Relaxed crystal structures

LiV2N3 (Cmcm), relaxed in PBEsol:
{"group": "Cmcm", "cell": {"a": 9.935, "b": 5.882, "c": 4.048}, "sites": [["Li", "4c", 0, 0.151, 0.25], ["V", "8g", 0.1653, 0.66, 0.25], ["N", "4c", 0, 0.7893, 0.25], ["N", "8g", 0.1762, 0.34, 0.25]]}

Ac3VN5 (I4/mcm), relaxed in r2SCAN:
{"group": "I4/mcm", "cell": {"a": 7.138, "c": 11.645}, "sites": [["Ac", "4a", 0, 0, 0.25], ["Ac", "8h", 0.1751, 0.6751, 0], ["V", "4b", 0, 0.5, 0.25], ["N", "4c", 0, 0, 0], ["N", "16l", 0.1399, 0.6399, 0.3461]]}

Ba2ReN3 (Cmce), relaxed in r2SCAN:
{"group": "Cmce", "cell": {"a": 5.959, "b": 11.738, "c": 13.289}, "sites": [["Ba", "8f", 0, 0.066, 0.1336], ["Ba", "8f", 0, 0.1401, 0.5824], ["Re", "8f", 0, 0.241, 0.3367], ["N", "8e", 0.25, 0.2674, 0.25], ["N", "8f", 0, 0.0918, 0.3756], ["N", "8f", 0, 0.1616, 0.9473]]}

Sr2ReN3 (Cmce), no spin, relaxed in r2SCAN:
{"group": "Cmce", "cell": {"a": 5.735, "b": 11.194, "c": 12.785}, "sites": [["Sr", "8f", 0, 0.0604, 0.1341], ["Sr", "8f", 0, 0.1401, 0.5811], ["Re", "8f", 0, 0.2406, 0.3421], ["N", "8e", 0.25, 0.2727, 0.25], ["N", "8f", 0, 0.0815, 0.3775], ["N", "8f", 0, 0.1561, 0.9574]]}

Zr5N4 (I4/m), no spin, relaxed in r2SCAN:
{"group": "I4/m", "cell": {"a": 7.241, "c": 4.62}, "sites": [["Zr", "2a", 0, 0, 0], ["Zr", "8h", 0.1906, 0.3932, 0], ["N", "8h", 0.1003, 0.6982, 0]]}
